Relaxed structures from a DFT study of one Zr atom on free-standing pristine monolayer 1T-TiS2

They can include metastable forms and reference structures, such as a clean host or a free molecule. Learned potentials proposed many of the starting structures, and made any amorphous part.

A slab (S32Ti16Zr, net moment 1 μB), relaxed in r2SCAN+rVV10:
49
Lattice="13.645 0 0 -6.8225 11.8169 0 0 0 17" pbc="T T F"
S 4.271 2.483 6.511
S 7.658 2.482 6.509
S 2.555 5.42 6.548
S 5.967 5.399 6.513
S 9.381 5.418 6.549
S -4.254 11.34 6.548
S -0.854 11.328 6.534
S 2.548 11.337 6.548
S 0.849 2.476 6.56
S 11.093 2.475 6.56
S -0.853 5.415 6.554
S -2.556 8.367 6.557
S 0.848 8.369 6.557
S 4.267 8.367 6.57
S 7.672 8.362 6.561
S 5.969 11.338 6.636
Ti 2.634 1.55 7.93
Ti 9.296 1.55 7.923
Ti 11.086 4.422 7.949
Ti 5.968 7.233 7.928
Ti -5.878 10.292 7.876
Ti 4.168 10.305 7.893
Ti -0.851 1.512 7.973
Ti 5.966 1.482 7.966
Ti 0.847 4.428 7.95
Ti 4.252 4.419 7.972
Ti 7.687 4.415 7.975
Ti -4.235 7.354 7.963
Ti -0.855 7.386 7.952
Ti 2.53 7.36 7.957
Ti -2.533 10.353 7.963
Ti 0.82 10.359 7.96
S 4.284 0.495 9.368
S 7.647 0.498 9.368
S 5.964 3.442 9.372
S -0.857 3.455 9.404
S 2.568 3.459 9.386
S 9.368 3.46 9.388
S -2.561 6.402 9.379
S 0.848 6.404 9.377
S 4.262 6.385 9.376
S 7.674 6.388 9.376
S -4.265 9.362 9.373
S -0.855 9.358 9.377
S 2.551 9.362 9.376
S 0.991 0.547 9.454
S 10.941 0.558 9.453
S 5.978 9.258 9.453
Zr 5.962 11.36 10.491

A slab (S32Ti16Zr, net moment 1.1 μB), relaxed in r2SCAN+rVV10:
49
Lattice="13.645 0 0 -6.8225 11.8169 0 0 0 17" pbc="T T F"
S 11.047 2.472 6.446
S 2.53 11.354 6.445
S 0.85 2.452 6.511
S 4.3 2.475 6.455
S 7.673 2.463 6.49
S -0.857 5.414 6.469
S 2.562 5.414 6.473
S 5.977 5.379 6.456
S 9.371 5.383 6.453
S -2.564 8.373 6.505
S 0.853 8.375 6.468
S 4.272 8.377 6.511
S 7.674 8.363 6.496
S -4.259 11.328 6.495
S 5.956 11.332 6.488
S -0.829 11.351 6.452
Ti 2.671 1.528 7.8
Ti 12.671 1.534 7.807
Ti 5.983 7.262 7.803
Ti 9.375 7.264 7.817
Ti -2.457 10.407 7.816
Ti 4.154 10.419 7.808
Ti 6.016 1.496 7.939
Ti 9.338 1.502 7.928
Ti -2.542 4.444 7.91
Ti 0.844 4.441 7.872
Ti 4.237 4.447 7.917
Ti 7.682 4.382 7.939
Ti -0.852 7.385 7.876
Ti 2.55 7.39 7.87
Ti 0.849 10.317 7.909
Ti 7.665 10.345 7.873
S 4.269 0.499 9.292
S 7.671 0.491 9.339
S 11.072 0.501 9.293
S -0.864 3.447 9.292
S 2.563 3.444 9.292
S 5.965 3.449 9.331
S 9.38 3.451 9.339
S -2.566 6.398 9.298
S 0.849 6.403 9.292
S 4.268 6.398 9.293
S 7.672 6.393 9.293
S -0.854 9.363 9.297
S 2.551 9.365 9.292
S 0.847 0.595 9.383
S -4.178 9.306 9.384
S 5.877 9.31 9.383
Zr 7.673 10.341 10.555

A slab (S32Ti16Zr, net moment 1.1 μB), relaxed in r2SCAN+rVV10:
49
Lattice="13.645 0 0 -6.8225 11.8169 0 0 0 17" pbc="T T F"
S 11.023 2.472 6.447
S -0.927 5.405 6.447
S 0.804 2.449 6.488
S 4.236 2.444 6.495
S 7.666 2.468 6.453
S 2.522 5.386 6.51
S 5.972 5.408 6.454
S 9.344 5.397 6.492
S -2.603 8.315 6.455
S 0.814 8.347 6.47
S 4.234 8.347 6.473
S 7.648 8.312 6.455
S -4.299 11.297 6.495
S -0.891 11.306 6.504
S 2.525 11.309 6.469
S 5.942 11.311 6.511
Ti 6.037 1.524 7.817
Ti 12.646 1.534 7.81
Ti 0.696 4.467 7.809
Ti 4.342 4.463 7.799
Ti -2.6 10.199 7.817
Ti 7.653 10.195 7.801
Ti 9.343 1.435 7.91
Ti 2.513 1.462 7.87
Ti 7.686 4.429 7.939
Ti 11.009 4.435 7.93
Ti 9.354 7.315 7.94
Ti -0.87 7.38 7.912
Ti 2.516 7.374 7.872
Ti 5.909 7.381 7.917
Ti 0.819 10.32 7.877
Ti 4.219 10.324 7.872
S 7.64 0.479 9.299
S 11.046 0.481 9.295
S -0.901 3.434 9.294
S 5.94 3.433 9.292
S 9.342 3.425 9.34
S -2.594 6.385 9.341
S 0.807 6.38 9.293
S 4.234 6.376 9.291
S 7.636 6.383 9.332
S -4.301 9.328 9.293
S -0.894 9.332 9.298
S 2.521 9.336 9.293
S 5.94 9.332 9.293
S 0.727 0.426 9.382
S 4.316 0.422 9.383
S 2.518 3.528 9.382
Zr 2.522 1.457 10.553

A slab (S32Ti16Zr, net moment 2 μB), relaxed in r2SCAN+rVV10:
49
Lattice="13.645 0 0 -6.8225 11.8169 0 0 0 17" pbc="T T F"
S 1.339 2.88 6.668
S 5.85 10.694 6.668
S 4.467 2.571 7.047
S 7.682 8.14 7.048
S -2.582 8.336 7.046
S -4.41 11.409 6.957
S -0.835 11.362 7.046
Zr -0.162 1.078 7.146
S 0.865 8.363 7.099
S -0.861 5.387 7.203
S 6.074 5.356 7.21
S 2.667 5.504 7.184
S 4.242 8.231 7.184
S 2.579 11.346 7.203
S 7.792 2.456 7.251
S 9.444 5.317 7.251
S 11.341 2.315 7.569
Ti 2.76 1.692 8.335
Ti 7.59 10.058 8.335
Ti -2.678 10.408 8.298
Ti 5.992 1.479 8.544
Ti 0.971 4.604 8.54
Ti 9.39 7.365 8.544
Ti -0.858 7.493 8.481
Ti 4.173 10.151 8.54
Ti 0.757 10.291 8.482
Ti 4.393 4.487 8.634
Ti 5.986 7.246 8.634
Ti 2.579 7.373 8.638
Ti 9.254 1.323 8.741
Ti 7.789 4.366 8.737
Ti -2.489 4.618 8.741
S 0.613 0.631 9.428
Ti 12.231 1.801 9.688
S 4.183 0.486 9.802
S -4.299 9.428 9.802
S 2.55 3.413 9.9
S -0.957 9.415 9.866
S 5.995 9.379 9.9
S 7.558 0.406 10.034
S 5.992 3.395 10.046
S 7.731 6.407 10.047
S -2.542 6.546 10.034
S 0.835 6.479 9.969
S 2.482 9.332 9.969
S 9.469 3.396 10.108
S 4.277 6.393 10.079
S 10.784 0.2 10.332
S -0.751 3.855 10.332

A slab (S32Ti16Zr, net moment 1.1 μB), relaxed in r2SCAN+rVV10:
49
Lattice="13.645 0 0 -6.8225 11.8169 0 0 0 17" pbc="T T F"
S 7.648 2.491 6.446
S 9.342 5.426 6.446
S 0.858 2.466 6.494
S 4.289 2.488 6.451
S 11.074 2.469 6.489
S -0.855 5.406 6.511
S 2.595 5.43 6.453
S 5.968 5.418 6.49
S 4.271 8.333 6.454
S 7.665 8.336 6.451
S -2.563 8.368 6.467
S 0.856 8.369 6.472
S -4.269 11.328 6.503
S -0.852 11.33 6.467
S 2.566 11.332 6.511
S 5.969 11.318 6.494
Ti 2.66 1.546 7.815
Ti 9.271 1.555 7.809
Ti 0.966 4.484 7.799
Ti 10.965 4.487 7.809
Ti 4.276 10.217 7.8
Ti 7.668 10.218 7.815
Ti 5.967 1.456 7.908
Ti 12.783 1.482 7.871
Ti 4.311 4.45 7.937
Ti 7.633 4.456 7.928
Ti 5.978 7.336 7.938
Ti -4.246 7.4 7.908
Ti -0.861 7.394 7.871
Ti 2.532 7.402 7.916
Ti -2.56 10.341 7.873
Ti 0.841 10.343 7.871
S 4.263 0.501 9.296
S 7.668 0.503 9.292
S 5.965 3.446 9.338
S 2.564 3.454 9.29
S 9.366 3.455 9.293
S -2.571 6.403 9.293
S 0.858 6.399 9.291
S 4.26 6.404 9.33
S 7.674 6.406 9.338
S 5.967 9.347 9.291
S -4.271 9.353 9.296
S -0.857 9.358 9.291
S 2.563 9.352 9.291
S 0.939 0.443 9.383
S 10.995 0.447 9.382
S -0.859 3.549 9.382
Zr -0.855 1.479 10.554

A slab (S32Ti16Zr, net moment 2 μB), relaxed in r2SCAN+rVV10:
49
Lattice="13.645 0 0 -6.8225 11.8169 0 0 0 17" pbc="T T F"
S 4.279 2.475 6.71
S 7.657 2.482 6.712
S 2.563 5.426 6.728
S 5.975 5.41 6.709
S 9.389 5.426 6.731
S -0.853 11.328 6.734
S 0.875 2.469 6.829
S 11.075 2.464 6.836
S -0.851 5.436 6.774
S -2.55 8.375 6.772
S 0.843 8.376 6.774
S 4.28 8.368 6.834
S 7.671 8.363 6.827
S -4.261 11.345 6.839
S 2.552 11.349 6.83
S 5.969 11.335 7.645
Ti 5.974 1.487 8.163
Ti 2.733 1.579 8.196
Ti 9.217 1.583 8.191
Ti -0.839 1.871 8.205
Ti 4.273 4.44 8.163
Ti 7.678 4.435 8.161
Ti -2.591 4.529 8.192
Ti 0.892 4.539 8.19
Ti 5.978 7.2 8.194
Ti -4.202 7.314 8.197
Ti 2.495 7.318 8.187
Ti -0.858 7.398 8.154
Ti -5.648 10.148 8.21
Ti 3.931 10.16 8.204
Ti -2.469 10.334 8.197
Ti 0.752 10.337 8.195
S 4.327 0.516 9.611
S 7.609 0.515 9.607
S 2.605 3.507 9.601
S 5.972 3.457 9.559
S 9.338 3.505 9.606
S 4.247 6.348 9.602
S 7.697 6.347 9.608
S -2.535 6.421 9.638
S 0.832 6.425 9.637
S -0.852 9.339 9.639
S -0.849 3.586 9.701
S -4.157 9.3 9.706
S 2.449 9.3 9.701
S 1.122 0.671 9.86
S 10.806 0.657 9.861
S 5.98 9.047 9.855
Zr 5.967 11.335 10.291
